Relaxed surfaces of Sc3As2S (Immm)

Miller indices refer to the conventional cell with roughly a = 3.8 Å, b = 5.4 Å, c = 11.4 Å. A slab's termination, or an adsorbate's site, needn't be the most stable one. Unless it was free, the lattice is the bulk crystal's, which may come from another functional.

A (103) slab (10 As, 5 S and 15 Sc atoms), relaxed in r2SCAN:
30
Lattice="5.3958 0 0 -2.6979 8.0841 0 0 0 25.6872" pbc="T T F"
As 2.698 0.004 7.298
As 2.698 5.363 7.296
S 0 2.66 7.482
Sc 2.698 2.68 7.614
Sc 0 5.373 7.571
Sc 2.698 8.06 7.629
Sc 0 8.064 10.135
Sc 0 2.673 10.178
As 2.698 2.679 10.185
As 0 5.376 10.163
Sc 2.698 5.38 10.156
S 2.698 8.061 10.16
Sc 0 5.373 12.844
S 2.698 5.373 12.844
Sc 2.698 8.049 12.817
As 0 8.07 12.824
As 0 2.676 12.863
Sc 2.698 2.696 12.871
S 2.698 2.684 15.527
As 0 5.37 15.524
Sc 2.698 5.365 15.531
Sc 0 8.073 15.509
As 2.698 8.067 15.502
Sc 0 2.681 15.552
Sc 2.698 2.686 18.058
Sc 0 5.372 18.116
Sc 2.698 8.065 18.074
S 2.698 0.001 18.205
As 0 2.657 18.389
As 2.698 5.382 18.391

A (103) slab with S2Sc2 beyond the crystal's formula (16 As, 10 S and 26 Sc atoms), relaxed in r2SCAN:
52
Lattice="5.3958 0 0 0 16.1683 0 0 0 25.6872" pbc="T T F"
As 2.698 5.401 7.3
As 0 7.945 7.297
S 2.698 10.609 7.328
S 0 2.688 7.442
Sc 0 10.445 7.522
Sc 2.698 2.912 7.61
Sc 0 5.294 7.598
Sc 2.698 8.041 7.646
Sc 2.698 10.865 9.978
As 2.698 13.541 9.979
Sc 0 2.593 10.136
Sc 0 8.065 10.148
As 0 10.818 10.053
As 2.698 2.615 10.157
As 0 5.355 10.181
Sc 2.698 5.365 10.185
S 2.698 8.053 10.163
S 0 16.135 10.242
Sc 0 13.566 10.355
Sc 2.698 16.105 10.438
As 2.698 10.773 12.678
Sc 0 5.373 12.844
S 2.698 5.373 12.844
Sc 2.698 8.045 12.8
As 0 8.076 12.83
Sc 0 10.788 12.761
S 0 13.457 12.844
Sc 2.698 13.457 12.844
As 0 2.669 12.857
Sc 2.698 2.7 12.888
Sc 0 16.125 12.926
As 2.698 16.14 13.01
Sc 2.698 10.809 15.249
Sc 0 13.348 15.332
S 0 10.779 15.445
Sc 0 2.68 15.539
S 2.698 2.692 15.524
As 0 5.39 15.507
Sc 2.698 5.381 15.502
As 2.698 8.13 15.53
Sc 0 8.152 15.551
As 0 16.095 15.634
As 2.698 13.372 15.708
Sc 2.698 16.048 15.709
Sc 2.698 2.704 18.041
Sc 0 5.451 18.089
Sc 2.698 7.833 18.078
Sc 0 0.3 18.165
S 0 8.057 18.245
S 2.698 0.137 18.359
As 0 2.8 18.39
As 2.698 5.344 18.387

A (103) slab with SSc3 beyond the crystal's formula (14 As, 8 S and 24 Sc atoms), relaxed in r2SCAN:
46
Lattice="8.5224 0 0 3.4163 10.2366 0 0 0 22.9925" pbc="T T F"
As 9.355 2.612 7.248
As 5.937 0.863 7.302
As 11.008 7.653 7.275
S 4.306 4.309 7.445
S 5.948 9.337 7.414
Sc 8.509 0.011 7.638
Sc 3.377 1.707 7.601
Sc 6.78 3.344 7.625
Sc 4.99 6.882 7.633
Sc 8.502 8.622 7.619
Sc 1.835 5.063 7.694
Sc 9.366 2.565 10.1
Sc 11.056 7.682 10.12
Sc 5.94 9.398 10.12
S 8.5 0.007 10.173
Sc 5.955 0.856 10.153
As 3.39 1.712 10.17
As 6.818 3.42 10.202
Sc 4.244 4.271 10.154
S 10.221 5.121 10.196
Sc 7.68 5.969 10.208
As 5.107 6.831 10.191
As 8.507 8.529 10.193
Sc 8.489 0.011 12.784
S 5.948 0.859 12.796
Sc 3.402 1.71 12.838
As 9.351 2.56 12.79
As 4.256 4.269 12.822
Sc 10.214 5.125 12.839
S 7.669 5.973 12.82
As 11.078 7.688 12.799
As 5.955 9.387 12.801
Sc 6.803 3.416 12.893
Sc 5.123 6.819 12.873
Sc 8.529 8.536 12.873
Sc 5.812 0.918 15.298
Sc 9.389 2.637 15.368
Sc 4.269 4.273 15.392
Sc 7.66 5.97 15.355
Sc 2.56 7.595 15.374
Sc 6.073 9.335 15.359
S 3.341 1.671 15.547
S 5.114 6.881 15.579
As 6.814 3.369 15.744
As 1.71 5.118 15.69
As 8.577 8.564 15.717
